Relaxed surfaces of Zr6Nb2O17 (C2)

Miller indices refer to the conventional cell with roughly a = 42.0 Å, b = 5.3 Å, c = 5.0 Å, beta = 96.1°. A slab's termination, or an adsorbate's site, needn't be the most stable one. Unless it was free, the lattice is the bulk crystal's, which may come from another functional.

A (421) slab (20 Nb, 170 O and 60 Zr atoms), relaxed in r2SCAN with the first 102 atoms held:
250
Lattice="11.2592 0 0 -5.0734 21.4072 0 0 0 27.7102" pbc="T T F"
O 5.361 11.487 11.576
Zr 0.546 3.087 11.679
O 1.454 13.554 11.747
Zr 0.271 19.067 11.73
Zr 3.129 0.341 11.784
O 4.817 1.622 11.881
O 10.202 1.645 11.932
O 2.916 7.23 11.878
O 2.316 2.181 12.019
O 8.089 7.263 12.024
Zr -3.165 13.932 11.951
O -1.316 15.191 11.98
O 6.1 14.167 12.118
O 3.787 15.279 12.084
O -3.547 16.178 12.086
Zr 5.674 16.459 12.088
O 8.193 4.738 12.185
O 7.421 2.135 12.29
O 2.38 4.79 12.347
Zr 4.412 8.71 12.269
Zr 2.17 11.407 12.307
O 1.229 16.294 12.336
O 5.751 4.451 12.57
O 0.556 6.888 12.58
O -1.429 12.658 12.574
Zr -1.428 6.139 12.69
O -2.917 18.717 12.655
Zr 3.965 3.39 12.785
O 5.636 6.993 12.766
Zr 3.791 19.335 12.782
O 5.608 20.714 12.78
O -0.381 4.416 12.882
O 1.19 9.522 12.889
O 3.801 12.81 12.91
Nb 6.383 0.655 13.01
Nb -1.991 16.851 13.118
O 1.876 18.769 13.064
O -0.403 20.785 13.064
O -1.562 10.291 13.242
Zr 0.144 14.131 13.165
O 6.01 9.588 13.348
O 7.291 11.909 13.297
O 3.121 21.329 13.3
Zr 7.953 8.989 13.361
O 5.542 18.179 13.412
O 3.672 10.372 13.49
O 2.083 0.061 13.61
Nb 5.449 11.637 13.553
O -0.527 18.238 13.581
Nb 2.182 6.442 13.723
O 0.955 12.099 13.816
Zr 7.399 3.699 13.919
Zr 9.982 0.953 14.024
O -2.951 14.166 13.987
Zr -4.135 19.679 13.969
O 0.411 2.234 14.121
O -1.49 7.842 14.118
O 5.796 2.256 14.172
Zr 3.688 14.544 14.191
O 5.537 15.802 14.22
O 9.17 2.793 14.259
O 3.683 7.875 14.264
O -0.619 15.891 14.324
O 3.306 16.79 14.326
Zr 1.268 17.071 14.328
O 3.788 5.35 14.425
O 1.694 14.779 14.357
O 3.015 2.747 14.53
Zr 0.006 9.322 14.509
Zr -2.235 12.019 14.547
O 9.233 5.402 14.587
O -3.177 16.906 14.576
O 1.345 5.062 14.81
O 7.409 7.5 14.82
O 5.424 13.27 14.814
Zr 5.426 6.751 14.93
O 3.937 19.329 14.895
Zr -0.441 4.001 15.025
O 1.23 7.605 15.006
Zr -0.615 19.947 15.022
O 1.203 21.326 15.02
O 6.472 5.028 15.122
O 8.044 10.134 15.129
O -0.605 13.422 15.15
Nb 1.977 1.267 15.249
O -2.53 19.381 15.304
O -4.809 21.397 15.304
Zr 6.997 14.742 15.405
Nb 4.863 17.463 15.358
O 3.789 0.533 15.54
O 5.291 10.903 15.482
O 2.886 12.521 15.537
Zr 3.547 9.601 15.601
O 1.604 10.2 15.588
O -0.734 10.983 15.73
O 1.136 18.791 15.652
O 8.937 0.673 15.85
Nb 1.043 12.249 15.793
O 6.327 18.85 15.821
Nb 9.036 7.054 15.963
O 7.809 12.711 16.055
Zr 2.993 4.311 16.159
O 5.993 6.701 7.427
O 4.455 0.921 7.654
O 7.484 14.616 7.66
O -0.574 5.549 7.774
O 5.075 3.792 7.989
O 5.764 17.312 8.029
Zr 6.611 4.946 8.293
O 1.927 11.6 8.301
O -0.195 17.049 8.286
O 8.179 3.744 8.364
O 3.431 8.666 8.447
O 3.134 19.507 8.402
Zr 1.466 18.111 8.462
O -2.542 19.79 8.487
Zr 5.357 7.958 8.739
O 4.947 10.767 8.68
O 0.659 20.041 8.692
Nb -1.092 20.921 8.685
Zr -2.778 13.18 8.835
Nb 6.866 16.03 8.756
O 7.242 9.077 8.881
O 3.046 16.948 9.005
Nb 3.175 10.468 9.065
O -0.821 13.753 9.062
O -2.837 17.09 9.068
O -1.914 11.141 9.214
O 5.789 20.218 9.211
Zr 4.858 2.424 9.385
Nb -0.176 5.354 9.428
O 6.266 12.784 9.422
Zr 4.692 18.508 9.421
O 6.639 1.518 9.504
O 9.115 1.003 9.618
Zr 2.518 21.067 9.616
O 7.367 6.519 9.741
Zr 1.344 13.266 9.728
Zr -1.074 15.949 9.735
O 3.389 0.99 9.823
O 1.357 6.802 9.764
O 3.096 14.417 9.786
O 0.899 15.353 9.944
O 1.376 4.261 9.981
O 4.84 6.342 10.033
O -2.956 14.765 10.024
O 0.53 1.579 10.054
Zr 8.339 2.836 10.139
Zr 8.586 8.16 10.124
Zr 6.556 10.805 10.058
O 5.593 15.475 10.071
O 6.542 4.157 10.238
O 10.142 3.881 10.302
Zr -3 18.84 10.347
O 1.401 18.04 10.437
Zr 2.95 5.531 10.495
O 3.093 12.02 10.477
Nb 10.878 0.135 10.593
O -1.204 6.614 10.557
O 5.431 8.983 10.643
O 3.957 3.806 10.667
O -0.814 9.136 10.697
Zr 4.735 13.511 10.747
O 6.387 17.966 10.655
O -1.181 20.089 10.662
O 0.395 11.506 10.835
O 8.157 12.252 10.804
Nb 2.502 16.139 10.813
O 2.628 9.625 10.864
O 3.913 20.13 10.882
Zr 1.022 8.284 11.116
Nb -1.425 11.091 11.07
O -1.289 17.575 11.125
O -3.665 20.707 11.075
O 8.038 9.755 11.324
O 3.927 17.616 11.343
O 1.392 20.869 11.354
Nb 6.626 5.756 11.45
O 7.278 2.748 16.209
Zr 2.683 20.252 16.152
O 1.354 3.036 16.343
O 3.796 14.783 16.281
Zr -0.747 15.036 16.447
Zr 5.423 1.365 16.473
O 5.196 8.339 16.453
O -0.809 8.42 16.482
Zr -3.081 17.695 16.492
O -0.622 5.808 16.6
O 6.239 16.541 16.608
Zr 6.899 9.972 16.745
O -2.735 15.575 16.699
O 0.96 16.334 16.663
O 4.721 3.32 16.779
O 3.692 17.469 16.827
Zr 4.52 12.673 16.871
O 10.196 3.235 16.965
O -1.15 17.572 17.011
O -0.218 20.141 17.003
Zr 6.582 4.402 17.097
O 8.058 8.173 17.135
O 0.882 13.771 17.101
O 5.071 5.88 17.177
Zr 0.737 7.392 17.23
O 2.695 8.196 17.211
Zr 6.333 20.461 17.183
O 1.661 0.683 17.31
O 8.193 5.661 17.259
O 6.166 14.062 17.259
O 2.221 5.728 17.428
O 3.677 10.676 17.367
Nb 8.619 1.734 17.464
O 1.129 11.353 17.643
O 7.154 0.649 17.684
O 4.55 19.87 17.731
O -1.707 13.518 17.796
Nb 0.632 18.207 17.774
O 6.153 11.588 17.865
Zr 2.446 15.218 17.887
O 2.159 19.436 17.933
O -3.285 19.507 17.937
Zr -0.773 10.48 17.983
O 8.481 10.879 17.96
Nb 7.798 12.914 18.028
Zr 0.641 2.333 18.095
O 4.412 0.928 18.232
Nb 4.031 7.236 18.167
O 10.293 1.004 18.255
Zr 9.821 4.809 18.252
O 3.179 13.238 18.297
Zr -1.465 20.555 18.39
O 8.13 3.407 18.518
O 0.651 8.957 18.598
Zr 6.034 15.699 18.601
Zr 3.861 18.099 18.66
O 2.34 3.328 18.765
Zr 2.53 9.989 18.795
O 0.092 6.228 18.947
O 1.899 17.226 18.864
O 4.121 15.85 18.972
O 5.83 17.69 19.041
O 4.296 8.674 19.218
Zr 1.177 12.769 19.221
O -0.412 19.021 19.19
Zr 1.742 5.068 19.348
O -0.106 3.741 19.422
O 7.285 14.22 19.377
O -0.532 11.607 19.507
O 1.285 14.671 19.493
O 3.376 6.202 19.659
O 2.283 11.302 20.136

A (401) slab (12 Nb, 102 O and 36 Zr atoms), relaxed in r2SCAN with the first 65 atoms held:
150
Lattice="5.2495 0 0 -2.6248 23.9337 0 0 0 28.915" pbc="T T F"
O -0.917 16.322 11.797
Zr -1.512 18.405 11.818
O 0.418 0.126 11.954
O 3.626 11.178 12.04
O 2.151 19.973 11.984
Zr 3.354 3.355 12.099
O -0.427 4.953 12.234
Zr 0.121 12.588 12.309
O -0.427 20.222 12.384
Zr -1.896 21.82 12.519
O 2.151 5.202 12.634
O 3.626 13.997 12.578
O 3.043 1.115 12.664
Zr 3.738 6.77 12.8
O -0.917 8.853 12.821
O 1.026 14.19 13.137
Zr 0.775 16.199 13.178
O 1.454 22.497 13.231
O 1.78 9.193 13.297
O 2.361 17.75 13.32
Zr 1.151 1.228 13.473
O -0.294 2.83 13.565
O -0.344 17.984 13.732
O 0.359 6.699 13.793
Nb 3.411 10.319 13.773
Zr 1.136 19.588 13.874
O 2.195 3.144 13.987
Nb 0.75 4.616 14.04
O 1.944 11.884 14.01
O -1.013 22.982 13.968
O -0.746 12.014 14.215
O 2.955 20.572 14.29
Zr 2.729 13.846 14.457
O 2.955 7.121 14.625
O -0.746 15.679 14.7
O 4.82 0.615 14.928
O 4.236 4.71 14.947
O 1.944 15.808 14.905
Nb 0.75 23.077 14.875
Zr 1.136 8.104 15.041
Nb -1.838 17.374 15.142
O 0.359 20.993 15.122
O -0.344 9.709 15.183
O 2.331 0.929 15.35
Zr 3.776 2.531 15.442
O 2.361 9.942 15.595
O 1.78 18.5 15.618
O 1.454 5.196 15.684
Zr 0.775 11.493 15.737
O 1.026 13.502 15.778
O -0.917 18.84 16.094
Zr -1.512 20.922 16.115
O 0.418 2.644 16.251
O 3.626 13.696 16.337
O 2.151 22.49 16.281
Zr 3.354 5.873 16.396
O -0.427 7.47 16.531
Zr 0.121 15.105 16.606
O -0.427 22.74 16.681
Zr 0.729 0.403 16.816
O 2.151 7.72 16.931
O -1.623 16.514 16.875
O 3.043 3.632 16.961
Zr 3.738 9.288 17.097
O -0.917 11.37 17.118
O -0.342 14.559 7.221
O 2.343 17.619 7.558
Zr -1.466 16.114 7.816
O -1.696 21.34 7.8
O 4.232 8.406 7.943
O -0.353 17.817 8.05
O 3.837 11.452 8.33
Zr -1.88 19.345 8.324
Zr -0.015 10.152 8.446
O 1.241 11.854 8.546
Zr 0.573 13.728 8.847
O 2.125 6.565 8.939
O 2.207 15.226 8.855
O 1.437 19.815 9.037
O 4.923 0.275 9.199
O 0.743 3.669 9.172
Zr -1.648 22.693 9.263
Zr 1.156 17.233 9.414
Nb 3.286 7.867 9.478
O 1.823 9.358 9.543
O -0.476 15.587 9.54
O 2.13 0.584 9.588
Nb 0.715 2.009 9.913
O 3.003 17.873 9.979
O -1.09 20.129 9.998
Zr 2.776 11.472 10.107
O -0.888 9.709 10.16
O -0.803 13.163 10.348
O 3.02 4.518 10.404
Zr 1.351 5.346 10.512
O -0.453 7.213 10.648
O 1.878 13.341 10.613
Nb 0.726 20.461 10.64
O 2.146 22.021 10.595
O 4.203 2.111 10.668
Nb 3.3 14.92 10.914
O -0.311 22.296 10.902
O 0.44 18.357 10.956
Zr 3.713 0.057 11.061
O 2.25 7.452 11.342
O 1.751 15.958 11.282
O 1.048 10.992 11.4
O 1.406 2.643 11.529
Zr 0.737 8.942 11.475
O 4.042 1.095 17.419
O 1.021 16.667 17.527
O 2.177 20.221 17.542
O 1.78 11.706 17.623
Zr 0.577 18.651 17.554
Zr 1.095 3.709 17.85
O -0.303 5.385 18.004
O 0.429 9.316 17.985
Nb 3.291 12.793 18.009
O 1.791 14.336 18.155
O -0.507 20.452 18.188
O 1.589 1.645 18.252
O 2.15 5.673 18.319
Nb 0.73 7.232 18.288
Zr 1.374 22.411 18.503
O -2.195 23.159 18.539
O -0.877 14.633 18.716
Zr 2.686 16.309 18.779
O 3.007 9.771 18.928
Nb 3.345 1.779 19.016
O 4.17 7.498 18.961
O -0.996 18.028 19.015
Nb -2.109 19.708 19.122
O 1.816 18.308 19.228
O 4.756 3.178 19.331
O -0.427 12.105 19.351
Zr 1.174 10.471 19.496
O 2.31 3.499 19.709
Zr 3.609 5.046 19.658
O 3.389 0.103 19.78
O 1.449 7.86 19.893
O 2.273 12.48 19.997
Zr 0.693 13.999 20.04
O 2.211 21.047 20.005
O 1.788 15.584 20.428
Zr 3.373 8.367 20.604
O -0.338 9.89 20.861
O 3.534 6.358 21.145
Zr 3.841 11.625 21.082
O 2.359 10.115 21.33
O -0.295 13.174 21.658

A (010) slab (16 Nb, 136 O and 48 Zr atoms), relaxed in r2SCAN with the first 78 atoms held:
200
Lattice="4.9802 0 0 0.7043 41.3013 0 0 0 25.8185" pbc="T T F"
Zr 2.49 0 10.976
Zr 2.842 20.651 10.992
O 4.215 5.888 11.201
O 4.538 14.82 11.23
O 1.147 26.481 11.23
O 1.469 35.413 11.201
O 4.467 10.078 11.289
O 1.217 31.223 11.289
Zr 5.113 7.86 11.6
Nb 0.398 12.897 11.621
Zr 0.437 17.974 11.646
Zr 5.247 23.328 11.646
Nb 5.287 28.404 11.621
Zr 0.572 33.442 11.6
Nb 0.116 2.697 11.658
Nb 5.568 38.604 11.658
O 4.036 1.08 11.873
O 4.367 19.686 11.897
O 1.318 21.615 11.897
O 1.648 40.221 11.873
Zr 2.464 5.268 11.984
Zr 2.6 10.261 12.022
Zr 2.751 15.401 12.008
Zr 2.933 25.9 12.008
Zr 3.085 31.04 12.022
Zr 3.221 36.033 11.984
O 3.667 12.567 12.325
O 2.018 28.734 12.325
O 3.274 8.13 12.483
O 2.41 33.171 12.483
O 3.534 3.481 12.579
O 2.151 37.82 12.579
O 1.355 1.459 12.75
O 3.706 17.222 12.652
O 1.979 24.079 12.652
O 4.33 39.843 12.75
O 1.73 19.184 12.815
O 3.955 22.117 12.815
O 1.315 14.114 13.022
O 4.37 27.187 13.022
O 1.056 6.549 13.069
O 1.188 11.654 13.066
O 4.497 29.647 13.066
O 4.629 34.752 13.069
O 1.025 3.937 13.152
O 1.132 9.055 13.202
O 1.344 16.707 13.233
O 4.341 24.594 13.233
O 4.553 32.247 13.202
O 4.66 37.364 13.152
Zr 0 0 13.617
Zr 0.352 20.651 13.601
O 3.607 14.763 13.826
O 2.077 26.539 13.826
O 3.285 5.831 13.855
O 3.355 10.572 13.914
O 2.329 30.729 13.914
O 2.4 35.471 13.855
Nb 2.444 7.753 14.246
Zr 2.71 12.791 14.225
Zr 2.975 28.51 14.225
Nb 3.24 33.548 14.246
Zr 2.405 2.677 14.271
Nb 2.726 17.953 14.282
Nb 2.958 23.348 14.282
Zr 3.28 38.624 14.271
O 3.456 0.964 14.522
O 3.786 19.571 14.497
O 1.898 21.731 14.497
O 2.229 40.337 14.522
Zr 0.091 5.249 14.632
Zr 0.242 10.389 14.647
Zr 0.379 15.383 14.609
Zr 5.306 25.919 14.609
Zr 5.442 30.912 14.647
Zr 5.593 36.052 14.632
O 4.156 8.084 14.95
O 1.529 33.218 14.95
O 1.009 1.437 7.648
O 4.675 39.865 7.648
O 1.476 19.162 7.737
O 4.209 22.139 7.737
O 1.255 4.279 8.128
O 1.504 8.797 8.073
O 1.763 16.494 8.133
O 3.921 24.808 8.133
O 4.181 32.505 8.073
O 4.429 37.022 8.128
O 3.472 6.208 8.339
O 3.667 10.968 8.26
O 4.093 14.308 8.304
O 1.591 26.994 8.304
O 2.018 30.333 8.26
O 2.212 35.093 8.339
Zr 0 0 8.576
Zr 0.352 20.651 8.576
Zr 2.032 2.567 8.896
Zr 3.653 38.735 8.896
Zr 3.083 12.724 9.012
Nb 2.409 18.036 8.991
Nb 3.276 23.265 8.991
Zr 2.602 28.577 9.012
Nb 2.538 7.686 9.084
Nb 3.147 33.615 9.084
O 3.727 19.582 9.212
O 1.957 21.719 9.212
O 3.359 1.007 9.277
Zr 4.935 5.108 9.3
Zr 0.363 15.492 9.302
Zr 5.322 25.81 9.302
Zr 0.749 36.194 9.3
O 2.326 40.295 9.277
Zr 0.256 10.221 9.398
Zr 5.429 31.08 9.398
O 4.224 8.366 9.608
O 1.461 32.935 9.608
O 4.232 17.142 9.709
O 1.453 24.159 9.709
O 4.757 12.359 9.895
O 0.928 28.942 9.895
O 4.033 3.421 9.957
O 1.651 37.881 9.957
O 1.396 19.266 10.214
O 4.289 22.036 10.214
O 1.008 1.4 10.267
O 1.467 6.472 10.251
O 1.811 14.128 10.286
O 3.873 27.173 10.286
O 4.218 34.829 10.251
O 4.676 39.901 10.267
O 1.87 11.52 10.448
O 3.814 29.782 10.448
O 1.674 8.94 10.586
O 1.776 16.801 10.626
O 3.909 24.501 10.626
O 4.01 32.362 10.586
O 1.44 3.857 10.72
O 4.245 37.444 10.72
O 4.55 12.442 15.137
O 1.134 28.86 15.137
O 4.188 17.146 15.232
O 1.496 24.155 15.232
O 3.947 3.497 15.315
O 1.737 37.804 15.315
O 1.479 19.199 15.43
O 4.206 22.102 15.43
O 1.509 6.409 15.542
O 4.176 34.892 15.542
O 1.149 1.485 15.605
O 1.788 14.136 15.556
O 3.896 27.166 15.556
O 4.536 39.816 15.605
O 1.724 8.899 15.713
O 3.96 32.402 15.713
O 1.833 11.587 15.782
O 3.851 29.714 15.782
O 1.689 16.747 15.936
O 3.996 24.554 15.936
Zr 2.842 20.651 16.144
Zr 2.49 0 16.173
O 1.331 3.928 16.256
O 4.353 37.374 16.256
O 4.502 14.698 16.426
O 1.182 26.603 16.426
O 4.106 6.031 16.462
O 4.711 10.094 16.538
O 0.973 31.207 16.538
O 1.578 35.271 16.462
Nb 4.719 2.774 16.864
Zr 4.987 7.973 16.926
Zr 5.021 17.915 16.913
Zr 0.663 23.386 16.913
Zr 0.698 33.329 16.926
Nb 0.965 38.527 16.864
Nb 0.576 12.742 17.066
Zr 2.763 15.268 17.099
Zr 2.921 26.033 17.099
Nb 5.108 28.559 17.066
O 3.807 1.172 17.243
Zr 2.369 5.524 17.233
Zr 3.315 35.778 17.233
O 1.877 40.13 17.243
Zr 2.839 10.483 17.32
O 4.111 19.608 17.258
O 1.573 21.694 17.258
Zr 2.846 30.819 17.32
O 3.901 12.291 17.738
O 1.783 29.01 17.738
O 3.861 3.829 18.022
O 3.44 8.564 17.968
O 3.818 16.871 17.966
O 1.867 24.43 17.966
O 2.244 32.737 17.968
O 1.824 37.472 18.022
O 1.236 6.739 18.139
O 1.515 14.137 18.099
O 4.169 27.164 18.099
O 4.448 34.563 18.139
O 1.386 11.442 18.252
O 4.299 29.859 18.252
